Relaxed point defects in Cd2SbN3 (Cmc21)

Each is one defect in a periodic cell, named by the atoms that it adds and removes. Nearby atoms may have rearranged, and its site needn't be the most stable one. Unless it was free, the lattice is the bulk crystal's, which may come from another functional.

One N vacancy (Cd24N35Sb12, charge -1), loosely relaxed in r2SCAN+rVV10:
71
Lattice="-10.6889 0 0 -5.3445 9.3159 0 0 0 -11.2811" pbc="T T T"
Cd -7.124 5.229 -11.278
Cd -12.486 8.324 -11.277
N -5.327 2.266 -9.313
N -10.684 5.376 -9.305
N -5.326 8.56 -9.298
N -9.021 2.011 -9.154
N -1.596 1.996 -9.109
N -6.961 5.104 -9.033
N -3.704 5.102 -9.034
N -12.334 8.168 -9.032
N -9.035 8.167 -9.037
Cd -7.141 1.019 -8.53
Cd -3.497 1.018 -8.528
Cd -12.474 4.106 -8.505
Cd -8.88 4.115 -8.504
Sb -5.333 4.142 -8.519
Sb -10.684 7.248 -8.511
Sb -10.637 1.122 -8.384
Cd -14.298 7.264 -8.425
Cd -7.057 7.266 -8.43
N -5.341 3.927 -6.488
N -10.706 7.041 -6.478
N -6.988 1.118 -6.264
N -3.705 1.116 -6.266
N -12.349 4.245 -6.241
N -9.053 4.256 -6.249
N -14.488 7.396 -6.177
N -6.945 7.376 -6.181
Sb -5.346 2.051 -5.715
Sb -10.699 5.172 -5.695
Cd -7.1 5.245 -5.665
Cd -3.599 5.258 -5.667
Cd -12.526 8.283 -5.667
Cd -8.896 8.28 -5.669
Cd -8.824 2.164 -5.629
Cd -1.875 2.152 -5.609
Sb -5.387 8.486 -5.607
N -5.341 2.215 -3.68
N -10.695 5.333 -3.664
N -5.351 8.344 -3.522
N -9.074 1.892 -3.446
N -1.628 1.903 -3.42
N -6.993 4.997 -3.425
N -3.696 5.002 -3.43
N -12.334 8.123 -3.422
N -9.05 8.124 -3.422
Sb -10.694 0.932 -2.862
Sb -5.341 4.092 -2.879
Sb -10.691 7.21 -2.872
Cd -3.564 0.949 -2.834
Cd -7.123 0.951 -2.849
Cd -12.461 4.058 -2.824
Cd -8.917 4.053 -2.839
Cd -14.24 7.149 -2.809
Cd -7.143 7.139 -2.809
N -10.686 0.857 -0.845
N -5.341 3.951 -0.845
N -10.695 7.068 -0.839
N -6.975 1.147 -0.618
N -3.7 1.149 -0.602
N -12.331 4.269 -0.595
N -9.045 4.285 -0.614
N -14.397 7.37 -0.571
N -6.979 7.372 -0.573
Cd -8.914 2.123 -0.064
Sb -5.341 2.078 -0.063
Sb -10.69 5.194 -0.053
Cd -1.77 2.11 -0.028
Cd -3.568 5.231 0
Cd -8.903 8.319 -0.002
Sb -5.345 8.313 -0.015

One Cd vacancy (Cd23N36Sb12, charge -1, atomic moments summing to 0.7 μB), loosely relaxed in r2SCAN+rVV10:
71
Lattice="-10.6889 0 0 -5.3445 9.3159 0 0 0 -11.2811" pbc="T T T"
Cd -7.147 5.173 -11.261
Cd -12.537 8.311 -11.261
N -5.321 2.264 -9.284
N -10.695 5.373 -9.301
N -5.351 8.471 -9.313
N -9.053 8.17 -9.058
N -9.012 1.952 -9.003
N -1.623 1.961 -9.049
N -6.963 5.071 -9.018
N -3.694 5.06 -9.038
N -12.331 8.154 -9.03
Cd -8.902 4.071 -8.573
Sb -10.644 1.042 -8.542
Cd -7.13 0.996 -8.521
Cd -3.522 0.989 -8.464
Cd -12.447 4.101 -8.471
Sb -5.331 4.137 -8.483
Cd -14.267 7.216 -8.468
Sb -10.684 7.235 -8.505
Cd -7.117 7.22 -8.478
N -10.737 0.824 -6.494
N -5.333 3.944 -6.457
N -10.696 7.069 -6.471
N -6.972 1.149 -6.251
N -9.064 4.273 -6.285
N -3.699 1.148 -6.222
N -12.327 4.271 -6.225
N -6.998 7.333 -6.229
N -14.414 7.367 -6.227
Cd -8.934 2.108 -5.767
Sb -5.344 2.065 -5.677
Cd -1.774 2.116 -5.657
Sb -10.683 5.193 -5.683
Cd -3.562 5.226 -5.65
Cd -12.492 8.332 -5.656
Sb -5.374 8.29 -5.685
Cd -7.153 5.189 -5.649
Cd -8.908 8.318 -5.642
N -5.37 8.453 -3.657
N -5.337 2.242 -3.641
N -10.68 5.378 -3.648
N -9.078 1.93 -3.521
N -1.622 1.971 -3.423
N -7.003 5.02 -3.405
N -3.705 5.06 -3.408
N -12.329 8.191 -3.409
N -9.045 8.17 -3.394
Sb -10.688 1.015 -2.853
Sb -5.343 4.125 -2.875
Sb -10.693 7.252 -2.855
Cd -7.192 1.031 -2.844
Cd -3.523 1.001 -2.823
Cd -8.919 4.012 -2.764
Cd -12.456 4.105 -2.829
Cd -14.252 7.214 -2.842
Cd -7.131 7.167 -2.807
N -10.767 0.819 -0.871
N -5.33 3.964 -0.836
N -10.735 7.105 -0.82
N -6.825 1.063 -0.648
N -3.65 1.165 -0.569
N -12.336 4.291 -0.589
N -9.043 4.304 -0.598
N -6.983 7.315 -0.566
N -14.419 7.365 -0.605
Sb -10.673 5.196 -0.057
Sb -5.364 8.315 -0.067
Sb -5.265 2.122 -0.021
Cd -1.675 2.142 -0.008
Cd -3.564 5.242 -0.002
Cd -8.895 8.309 -0.026

One Sb vacancy (Cd24N36Sb11, charge -3, atomic moments summing to 1.4 μB), loosely relaxed in r2SCAN+rVV10:
71
Lattice="-10.6889 0 0 -5.3445 9.3159 0 0 0 -11.2811" pbc="T T T"
Sb -5.346 8.23 -11.273
Cd -7.157 5.219 -11.237
Cd -3.544 5.218 -11.247
N -5.343 2.246 -9.284
N -10.69 5.372 -9.299
N -5.325 8.464 -9.348
N -8.802 2.133 -9.154
N -1.853 2.115 -9.149
N -6.972 5.115 -8.995
N -3.692 5.095 -9
N -12.322 8.141 -9.041
N -9.041 8.147 -9.049
Cd -7.168 0.951 -8.45
Cd -3.509 0.96 -8.45
Sb -5.339 4.14 -8.522
Sb -10.679 7.234 -8.508
Cd -14.346 7.328 -8.489
Cd -7.007 7.348 -8.48
Cd -12.441 4.114 -8.417
Cd -8.91 4.132 -8.418
N -5.347 3.938 -6.483
N -10.688 7.064 -6.47
N -10.701 0.925 -6.356
N -6.985 1.139 -6.199
N -3.723 1.14 -6.202
N -12.342 4.29 -6.172
N -9.038 4.289 -6.173
N -14.417 7.37 -6.224
N -6.964 7.37 -6.216
Cd -8.969 2.082 -5.745
Sb -5.354 2.075 -5.679
Cd -1.745 2.079 -5.743
Sb -10.691 5.198 -5.658
Cd -7.1 5.245 -5.665
Cd -3.6 5.246 -5.668
Cd -12.5 8.307 -5.664
Cd -8.884 8.313 -5.665
Sb -5.345 8.411 -5.734
N -5.338 8.409 -3.657
N -5.346 2.245 -3.643
N -10.687 5.364 -3.626
N -9.047 1.941 -3.425
N -1.64 1.943 -3.424
N -6.979 5.021 -3.415
N -3.708 5.021 -3.421
N -12.316 8.149 -3.418
N -9.051 8.149 -3.418
Sb -10.688 0.979 -2.925
Cd -14.257 7.186 -2.866
Cd -7.104 7.185 -2.868
Cd -7.142 0.981 -2.843
Cd -3.543 0.985 -2.844
Cd -12.467 4.066 -2.837
Cd -8.9 4.063 -2.829
Sb -5.343 4.111 -2.842
Sb -10.683 7.235 -2.845
N -10.701 0.765 -0.906
N -5.348 3.938 -0.809
N -10.69 7.058 -0.816
N -14.39 7.322 -0.66
N -6.99 7.324 -0.657
N -6.995 1.139 -0.607
N -3.716 1.142 -0.611
N -12.326 4.237 -0.6
N -9.056 4.234 -0.594
Cd -9.023 2.022 -0.007
Cd -1.703 2.027 -0.014
Sb -5.357 2.052 -0.03
Sb -10.691 5.166 -0.047
Cd -12.52 8.311 -0.003
Cd -8.867 8.317 -0.011

One Sb vacancy (Cd24N36Sb11, charge -2, atomic moments summing to 2.1 μB), relaxed in r2SCAN+rVV10:
71
Lattice="-10.6889 0 0 -5.3445 9.3159 0 0 0 -11.2811" pbc="T T T"
Cd -7.154 5.215 -11.254
Cd -3.546 5.212 -11.267
N -5.345 2.254 -9.288
N -10.693 5.367 -9.302
N -5.322 8.398 -9.321
N -8.824 2.107 -9.139
N -1.843 2.094 -9.14
N -9.047 8.153 -9.051
N -6.976 5.112 -9.011
N -3.697 5.096 -9.018
N -12.313 8.148 -9.048
Cd -3.525 0.963 -8.45
Sb -5.345 4.141 -8.522
Sb -10.679 7.229 -8.507
Cd -14.295 7.294 -8.478
Cd -7.054 7.314 -8.472
Cd -7.16 0.953 -8.448
Cd -12.447 4.113 -8.432
Cd -8.912 4.125 -8.435
N -5.345 3.944 -6.484
N -10.688 7.062 -6.471
N -10.702 0.921 -6.322
N -6.98 1.137 -6.202
N -3.726 1.138 -6.205
N -12.34 4.286 -6.19
N -9.041 4.284 -6.191
N -14.408 7.368 -6.226
N -6.976 7.366 -6.215
Cd -8.943 2.09 -5.749
Sb -5.353 2.079 -5.68
Cd -1.771 2.09 -5.739
Sb -10.688 5.195 -5.665
Cd -7.107 5.235 -5.66
Cd -3.593 5.239 -5.661
Cd -12.49 8.308 -5.654
Cd -8.896 8.314 -5.655
Sb -5.348 8.368 -5.723
N -5.336 8.418 -3.657
N -5.343 2.249 -3.645
N -10.686 5.36 -3.634
N -9.048 1.937 -3.444
N -1.637 1.937 -3.437
N -6.979 5.032 -3.412
N -3.704 5.031 -3.414
N -12.32 8.151 -3.409
N -9.049 8.151 -3.408
Sb -10.686 0.985 -2.915
Cd -7.108 7.188 -2.854
Cd -7.135 0.985 -2.846
Cd -3.546 0.988 -2.839
Cd -12.465 4.067 -2.845
Cd -8.899 4.066 -2.839
Sb -5.341 4.116 -2.846
Cd -14.252 7.188 -2.849
Sb -10.684 7.232 -2.848
N -10.695 0.795 -0.891
N -5.348 3.945 -0.815
N -10.692 7.057 -0.819
N -6.995 1.148 -0.611
N -3.711 1.151 -0.603
N -12.326 4.239 -0.608
N -9.056 4.24 -0.606
N -14.396 7.336 -0.63
N -6.986 7.338 -0.632
Sb -10.691 5.168 -0.05
Cd -8.998 2.049 -0.003
Cd -1.714 2.047 -0.014
Sb -5.357 2.062 -0.034
Cd -12.505 8.32 -0.007
Cd -8.882 8.321 -0.012
Sb -5.348 8.262 -0.011

One interstitial N atom (Cd24N37Sb12, charge +1), loosely relaxed in r2SCAN+rVV10:
73
Lattice="-10.6889 0 0 -5.3445 9.3159 0 0 0 -11.2811" pbc="T T T"
N -11.178 2.525 -9.384
N -5.302 2.235 -9.264
N -9.831 2.553 -9.345
N -10.687 5.476 -9.317
N -5.43 8.323 -9.292
N -6.916 4.993 -9.142
N -3.684 5.062 -9.038
N -12.388 8.231 -9.047
N -9.073 8.172 -9.045
N -9.312 1.497 -8.773
Cd -7.133 1.054 -8.475
Sb -5.304 4.112 -8.479
Cd -12.441 4.21 -8.492
Cd -7.202 7.089 -8.479
Cd -14.292 7.248 -8.458
Sb -10.745 7.318 -8.511
Cd -3.587 0.978 -8.417
Cd -8.863 4.434 -8.417
Sb -0.72 0.718 -8.333
N -5.366 3.957 -6.457
N -10.733 7.074 -6.486
N -10.791 0.815 -6.358
N -12.346 4.22 -6.258
N -7.027 1.172 -6.233
N -3.741 1.17 -6.196
N -9.082 4.246 -6.229
N -7.019 7.332 -6.233
N -14.429 7.355 -6.214
Cd -8.996 2.076 -5.691
Sb -5.39 2.085 -5.661
Sb -10.73 5.198 -5.71
Cd -3.572 5.215 -5.656
Cd -8.932 8.323 -5.66
Cd -7.149 5.199 -5.617
Sb -5.386 8.248 -5.628
Cd -12.523 8.34 -5.648
Cd -1.851 2.127 -5.513
N -10.715 5.385 -3.689
N -5.351 2.248 -3.632
N -5.37 8.431 -3.606
N -9.066 1.949 -3.398
N -6.983 5.049 -3.388
N -3.715 5.055 -3.422
N -12.356 8.169 -3.411
N -9.071 8.18 -3.422
N -1.657 1.964 -3.292
Sb -10.698 0.996 -2.858
Cd -8.939 4.128 -2.915
Sb -5.34 4.124 -2.86
Sb -10.709 7.255 -2.882
Cd -7.125 0.986 -2.849
Cd -3.578 0.977 -2.784
Cd -12.472 4.142 -2.836
Cd -14.257 7.189 -2.816
Cd -7.166 7.194 -2.834
N -10.7 7.103 -0.851
N -10.655 0.856 -0.816
N -5.327 3.956 -0.828
N -9.062 4.332 -0.66
N -6.934 1.153 -0.57
N -12.345 4.345 -0.609
N -14.415 7.377 -0.585
N -7.007 7.386 -0.618
N -3.639 1.181 -0.509
Cd -8.835 2.186 -0.336
Cd -1.728 2.195 -0.131
Sb -10.695 5.24 -0.058
Cd -7.119 5.235 -0.083
Sb -5.304 2.1 -0.022
Cd -3.586 5.251 -0.005
Cd -12.503 8.323 -0.014
Cd -8.915 8.322 -0.004
Sb -5.37 8.286 -0.033

One interstitial N atom (Cd24N37Sb12, charge +3), loosely relaxed in r2SCAN+rVV10:
73
Lattice="-10.6889 0 0 -5.3445 9.3159 0 0 0 -11.2811" pbc="T T T"
N -10.345 2.69 -9.567
N -11.569 2.317 -9.258
N -5.361 2.313 -9.316
N -10.693 5.464 -9.287
N -5.377 8.327 -9.281
N -9.334 1.978 -9.089
N -6.952 5.077 -9.123
N -3.727 5.062 -9.11
N -9.053 8.209 -9.057
N -12.379 8.25 -9.039
Cd -7.062 1.059 -8.497
Sb -5.347 4.168 -8.493
Sb -10.725 7.318 -8.499
Cd -3.816 0.961 -8.432
Cd -12.511 4.299 -8.443
Cd -8.858 4.421 -8.393
Cd -14.215 7.153 -8.442
Cd -7.196 7.159 -8.436
Sb -10.742 0.66 -8.23
N -5.358 3.981 -6.473
N -10.714 7.081 -6.479
N -10.727 0.768 -6.271
N -7.017 1.186 -6.283
N -3.708 1.183 -6.26
N -12.334 4.227 -6.25
N -9.09 4.235 -6.225
N -7.025 7.345 -6.207
N -14.409 7.353 -6.217
Sb -5.37 2.108 -5.694
Sb -10.72 5.205 -5.692
Cd -8.897 2.138 -5.554
Cd -7.161 5.195 -5.622
Cd -3.56 5.206 -5.632
Cd -12.502 8.347 -5.637
Cd -8.935 8.338 -5.622
Cd -1.847 2.15 -5.523
Sb -5.373 8.153 -5.541
N -5.343 2.236 -3.673
N -10.703 5.365 -3.676
N -5.357 8.401 -3.544
N -6.975 5.048 -3.408
N -3.694 5.041 -3.411
N -12.343 8.15 -3.413
N -9.064 8.161 -3.402
N -9.045 1.941 -3.328
N -1.654 1.942 -3.314
Cd -8.921 4.142 -2.88
Sb -5.336 4.117 -2.887
Sb -10.702 7.231 -2.868
Sb -10.694 0.99 -2.848
Cd -7.09 0.958 -2.844
Cd -3.588 0.963 -2.802
Cd -12.452 4.126 -2.824
Cd -14.219 7.165 -2.79
Cd -7.179 7.168 -2.797
N -5.333 3.95 -0.861
N -10.68 0.862 -0.806
N -10.698 7.057 -0.841
N -6.942 1.112 -0.576
N -12.321 4.297 -0.575
N -9.028 4.31 -0.631
N -14.396 7.374 -0.556
N -7.004 7.379 -0.57
N -3.7 1.134 -0.524
Cd -8.82 2.157 -0.368
Cd -1.818 2.15 -0.235
Sb -5.336 2.102 -0.063
Cd -7.1 5.223 -0.072
Cd -3.574 5.223 -0.06
Sb -5.357 8.287 -0.077
Sb -10.67 5.197 -0.041
Cd -12.468 8.291 -0.018
Cd -8.935 8.294 -0.029

One interstitial N atom (Cd24N37Sb12, charge -3), loosely relaxed in r2SCAN+rVV10:
73
Lattice="-10.6889 0 0 -5.3445 9.3159 0 0 0 -11.2811" pbc="T T T"
Cd -7.158 5.255 -11.266
Cd -8.744 8.492 -11.25
Sb -5.472 8.458 -11.196
N -1.391 0.485 -10.26
N -5.379 2.183 -9.322
N -10.677 5.395 -9.312
N -9.212 1.889 -9.109
N -3.724 4.973 -9.102
N -12.258 8.155 -9.053
N -5.076 8.208 -9.116
N -7.02 4.967 -9.025
N -8.966 8.156 -9.021
Sb -10.896 0.891 -8.62
Cd -7.262 0.978 -8.546
Cd -3.497 1.019 -8.501
Cd -8.974 4.005 -8.509
Sb -5.352 4.059 -8.528
Cd -7.016 7.165 -8.514
Sb -10.612 7.265 -8.501
Cd -12.442 4.228 -8.425
Cd -14.082 7.074 -8.388
N -1.672 2.142 -8.096
N -10.56 0.694 -6.535
N -5.353 3.891 -6.492
N -10.637 7.108 -6.468
N -7.032 1.127 -6.295
N -9.08 4.3 -6.267
N -6.929 7.286 -6.253
N -3.766 1.091 -6.177
N -12.333 4.376 -6.125
N -14.302 7.219 -6.147
Cd -8.973 2.115 -5.829
Cd -1.721 2.094 -5.844
Sb -5.261 8.205 -5.755
Sb -5.393 2.017 -5.696
Cd -7.132 5.165 -5.679
Cd -8.811 8.297 -5.671
Cd -3.615 5.119 -5.559
Sb -10.682 5.252 -5.648
Cd -12.458 8.317 -5.638
N -5.379 2.262 -3.662
N -5.301 8.439 -3.744
N -9.002 2.02 -3.599
N -1.577 1.97 -3.574
N -10.64 5.418 -3.607
N -6.977 5.072 -3.437
N -12.308 8.176 -3.385
N -9.002 8.179 -3.419
N -3.712 5.059 -3.315
Sb -10.609 1.025 -3.036
Cd -3.502 1.04 -2.946
Cd -12.434 4.083 -2.898
Cd -7.174 1.014 -2.836
Cd -8.886 4.096 -2.837
Sb -5.368 4.124 -2.847
Cd -14.267 7.247 -2.755
Cd -7.053 7.229 -2.829
Sb -10.644 7.295 -2.825
N -10.475 0.823 -1.105
N -5.411 3.969 -0.821
N -10.671 7.142 -0.795
N -3.754 1.25 -0.731
N -7.049 1.166 -0.593
N -12.357 4.341 -0.626
N -9.077 4.291 -0.6
N -6.955 7.326 -0.63
N -14.505 7.436 -0.552
Sb -5.394 2.077 -0.086
Cd -1.764 2.238 -0.095
Sb -10.698 5.253 -0.062
Cd -9.009 2.118 -0.038
Cd -3.638 5.31 -0.037
Cd -12.568 8.328 -0.007

One interstitial N atom (Cd24N37Sb12, charge +2, atomic moments summing to 0.7 μB), loosely relaxed in r2SCAN+rVV10:
73
Lattice="-10.6889 0 0 -5.3445 9.3159 0 0 0 -11.2811" pbc="T T T"
N -11.273 2.562 -9.378
N -9.943 2.593 -9.36
N -5.344 2.254 -9.276
N -10.687 5.499 -9.318
N -5.41 8.295 -9.294
N -6.936 4.999 -9.145
N -3.708 5.062 -9.065
N -9.042 8.184 -9.055
N -12.379 8.254 -9.043
N -9.365 1.548 -8.81
Cd -7.17 1.073 -8.48
Sb -5.324 4.123 -8.481
Cd -12.464 4.286 -8.466
Cd -7.191 7.082 -8.459
Cd -14.256 7.218 -8.45
Sb -10.734 7.338 -8.507
Cd -3.703 0.959 -8.419
Cd -8.876 4.452 -8.417
Sb -0.576 0.666 -8.3
N -5.36 3.965 -6.46
N -10.715 7.082 -6.486
N -10.773 0.776 -6.328
N -12.337 4.222 -6.25
N -7.014 1.174 -6.246
N -3.712 1.182 -6.227
N -9.086 4.236 -6.238
N -14.413 7.347 -6.214
N -7.015 7.324 -6.221
Cd -8.968 2.088 -5.662
Sb -5.377 2.093 -5.675
Sb -10.72 5.204 -5.707
Cd -7.157 5.184 -5.616
Cd -3.566 5.207 -5.646
Sb -5.373 8.202 -5.59
Cd -12.511 8.342 -5.645
Cd -8.92 8.33 -5.644
Cd -1.832 2.135 -5.506
N -10.704 5.384 -3.687
N -5.336 2.239 -3.648
N -5.363 8.413 -3.578
N -9.063 1.943 -3.389
N -6.983 5.038 -3.394
N -3.707 5.053 -3.418
N -12.353 8.167 -3.412
N -9.066 8.184 -3.417
N -1.655 1.958 -3.287
Sb -10.696 0.988 -2.855
Cd -7.112 0.984 -2.856
Cd -8.937 4.127 -2.904
Sb -5.337 4.118 -2.872
Sb -10.705 7.255 -2.884
Cd -3.578 0.975 -2.772
Cd -12.462 4.143 -2.843
Cd -14.238 7.179 -2.801
Cd -7.172 7.176 -2.831
N -10.697 7.103 -0.854
N -10.663 0.855 -0.809
N -5.329 3.953 -0.842
N -6.94 1.147 -0.579
N -12.34 4.347 -0.608
N -9.06 4.324 -0.645
N -14.403 7.378 -0.568
N -7.008 7.376 -0.614
N -3.652 1.173 -0.486
Cd -8.836 2.179 -0.354
Cd -1.745 2.197 -0.196
Sb -10.691 5.245 -0.062
Cd -7.113 5.226 -0.089
Sb -5.369 8.277 -0.052
Sb -5.319 2.104 -0.03
Cd -3.589 5.241 -0.023
Cd -12.49 8.324 -0.014
Cd -8.915 8.313 -0.024

One interstitial N atom (Cd24N37Sb12, charge -2, atomic moments summing to 0.8 μB), loosely relaxed in r2SCAN+rVV10:
73
Lattice="-10.6889 0 0 -5.3445 9.3159 0 0 0 -11.2811" pbc="T T T"
Cd -7.155 5.271 -11.273
Cd -8.824 8.469 -11.261
Sb -5.487 8.481 -11.175
N -1.453 0.56 -10.123
N -5.345 2.191 -9.329
N -10.665 5.377 -9.319
N -9.166 1.894 -9.1
N -3.722 4.99 -9.119
N -12.257 8.147 -9.06
N -5.072 8.224 -9.126
N -7.002 4.976 -9.037
N -8.973 8.119 -9.028
Sb -10.809 0.883 -8.585
Cd -7.213 0.976 -8.549
Cd -3.496 0.975 -8.536
Cd -8.946 4.016 -8.507
Sb -5.339 4.065 -8.533
Cd -12.45 4.261 -8.458
Sb -10.622 7.241 -8.501
Cd -7.02 7.162 -8.505
Cd -14.08 7.079 -8.395
N -1.644 2.148 -8.147
N -10.587 0.721 -6.51
N -5.336 3.899 -6.498
N -10.658 7.068 -6.468
N -6.994 1.118 -6.3
N -9.063 4.265 -6.263
N -3.732 1.092 -6.211
N -12.325 4.313 -6.161
N -14.317 7.242 -6.158
N -6.938 7.294 -6.25
Cd -8.927 2.09 -5.783
Cd -1.724 2.073 -5.825
Sb -5.361 2.025 -5.708
Sb -10.673 5.209 -5.661
Cd -7.125 5.167 -5.674
Sb -5.279 8.209 -5.729
Cd -8.837 8.285 -5.674
Cd -3.595 5.13 -5.58
Cd -12.455 8.312 -5.638
N -5.366 2.264 -3.676
N -5.316 8.443 -3.717
N -1.583 1.968 -3.565
N -10.655 5.395 -3.628
N -9.004 1.991 -3.55
N -6.977 5.079 -3.431
N -12.313 8.168 -3.391
N -9.009 8.166 -3.427
N -3.709 5.067 -3.339
Sb -10.628 1.023 -3.001
Cd -3.508 1.025 -2.946
Cd -12.447 4.081 -2.889
Sb -5.361 4.128 -2.86
Cd -7.144 1.004 -2.835
Cd -8.885 4.091 -2.841
Cd -14.267 7.242 -2.761
Cd -7.068 7.228 -2.806
Sb -10.653 7.276 -2.843
N -10.607 0.891 -1.035
N -5.404 3.982 -0.832
N -10.687 7.13 -0.811
N -3.762 1.233 -0.736
N -7.043 1.171 -0.593
N -9.07 4.296 -0.607
N -12.37 4.352 -0.622
N -6.984 7.377 -0.594
N -14.529 7.483 -0.564
Sb -5.387 2.09 -0.094
Cd -1.778 2.229 -0.14
Sb -10.699 5.245 -0.071
Cd -3.644 5.344 -0.053
Cd -8.99 2.127 -0.041
Cd -12.567 8.33 -0.011

One interstitial Cd atom (Cd25N36Sb12, charge +2), relaxed in r2SCAN+rVV10:
73
Lattice="-10.6889 0 0 -5.3445 9.3159 0 0 0 -11.2811" pbc="T T T"
Cd -12.49 8.311 -11.263
Cd -2.855 2.909 -10.115
N -5.294 2.251 -9.315
N -10.723 5.367 -9.273
N -5.38 8.515 -9.311
N -9.077 1.98 -9.062
N -3.684 4.925 -9.123
N -6.991 5.07 -9.065
N -9.061 8.14 -9.094
N -12.34 8.156 -9.033
Cd -14.266 7.166 -8.561
Cd -7.151 0.987 -8.494
Sb -10.704 1.058 -8.474
N -1.716 2.048 -8.487
Cd -8.916 4.12 -8.485
Sb -5.391 4.118 -8.489
Sb -10.693 7.243 -8.495
Cd -7.129 7.211 -8.496
Cd -3.616 0.807 -8.224
Cd -12.371 4.366 -8.104
N -10.626 0.816 -6.454
N -5.348 3.944 -6.47
N -10.683 7.07 -6.462
N -6.981 1.128 -6.266
N -9.051 4.282 -6.251
N -14.384 7.312 -6.33
N -6.995 7.355 -6.267
N -3.722 1.122 -6.037
N -12.328 4.295 -5.931
Sb -5.325 8.241 -5.759
Cd -8.875 2.141 -5.727
Sb -5.385 2.078 -5.662
Cd -1.753 2.079 -5.706
Cd -7.137 5.223 -5.655
Cd -12.497 8.302 -5.672
Sb -10.634 5.23 -5.606
Cd -3.636 5.238 -5.597
Cd -8.898 8.262 -5.582
N -5.307 8.398 -3.732
N -5.385 2.276 -3.636
N -10.624 5.382 -3.585
N -8.97 1.979 -3.494
N -7.019 5.082 -3.421
N -3.753 5.068 -3.359
N -12.314 8.142 -3.429
N -1.57 1.925 -3.349
N -9.04 8.162 -3.34
Sb -10.551 0.954 -3.024
Cd -3.623 0.995 -2.966
Cd -12.472 4.178 -3.014
Cd -7.117 0.955 -2.857
Sb -5.403 4.143 -2.86
Cd -8.89 4.083 -2.787
Cd -14.226 7.214 -2.833
Sb -10.684 7.245 -2.812
Cd -7.099 7.214 -2.831
N -10.559 0.799 -0.973
Cd -1.667 2.036 -0.978
N -5.453 3.972 -0.831
N -10.73 7.051 -0.789
N -7.056 1.115 -0.613
N -3.731 1.26 -0.559
N -12.438 4.247 -0.577
N -9.128 4.253 -0.56
N -14.416 7.424 -0.598
N -7.023 7.409 -0.595
Sb -5.47 2.091 -0.08
Cd -3.711 5.327 -0.148
Sb -5.378 8.322 -0.057
Cd -8.949 2.118 -0.008
Sb -10.767 5.173 -0.02
Cd -7.224 5.266 -0.015
Cd -8.944 8.385 -0.035

One interstitial Sb atom (Cd24N36Sb13, charge +5), loosely relaxed in r2SCAN+rVV10:
73
Lattice="-10.6889 0 0 -5.3445 9.3159 0 0 0 -11.2811" pbc="T T T"
Cd -12.472 8.301 -11.271
N -3.554 1.518 -11.193
Sb -5.504 2.143 -11.222
Sb -10.727 5.127 -11.228
Sb -2.636 2.978 -10.088
N -3.621 4.579 -9.268
N -5.436 8.558 -9.35
N -5.474 2.193 -9.188
N -10.736 5.354 -9.215
N -9.106 2.02 -9.124
N -6.931 5.114 -9.092
N -12.344 8.13 -9.054
N -9.072 8.16 -9.085
Cd -14.31 7.35 -8.573
Cd -7.26 0.943 -8.455
Sb -10.698 1.083 -8.52
N -1.755 2.135 -8.534
Cd -8.877 4.141 -8.492
Sb -5.432 4.06 -8.457
Sb -10.693 7.25 -8.482
Cd -7.138 7.228 -8.49
Cd -3.756 0.81 -8.195
Cd -12.459 4.662 -7.937
N -10.674 0.848 -6.516
N -5.317 3.965 -6.454
N -10.711 7.065 -6.455
N -14.414 7.312 -6.371
N -9.029 4.28 -6.27
N -7.002 7.342 -6.272
N -7.019 1.113 -6.242
N -3.743 1.111 -5.993
Cd -1.763 2.125 -5.837
N -12.337 4.347 -5.827
Sb -5.354 8.264 -5.785
Sb -5.43 2.087 -5.675
Cd -8.898 2.152 -5.715
Sb -10.58 5.238 -5.584
Cd -7.129 5.221 -5.63
Cd -8.913 8.191 -5.62
Cd -12.514 8.283 -5.649
Cd -3.696 5.298 -5.491
N -5.287 8.408 -3.765
N -5.336 2.26 -3.644
N -10.59 5.355 -3.561
N -1.498 1.915 -3.486
N -8.902 1.988 -3.484
Cd -3.538 0.929 -3.449
N -6.987 5.055 -3.408
N -12.294 8.126 -3.42
N -9.02 8.11 -3.314
Cd -12.461 4.138 -3.246
N -3.725 5.068 -3.229
Sb -10.474 0.952 -3.043
Cd -7.05 0.943 -2.872
Cd -7.057 7.19 -2.861
Cd -8.862 4.083 -2.757
Sb -5.391 4.104 -2.833
Sb -10.681 7.214 -2.794
Cd -14.217 7.254 -2.837
Cd -1.935 1.873 -1.319
N -10.643 0.855 -0.996
N -5.433 3.962 -0.796
N -10.766 6.978 -0.768
N -6.958 1.085 -0.634
N -7.04 7.433 -0.636
N -14.422 7.471 -0.585
N -9.104 4.229 -0.525
N -12.434 4.035 -0.303
Cd -3.71 5.37 -0.304
Cd -8.934 2.065 -0.077
Sb -5.406 8.364 -0.101
Cd -7.205 5.294 -0.038
Cd -8.94 8.314 -0.005
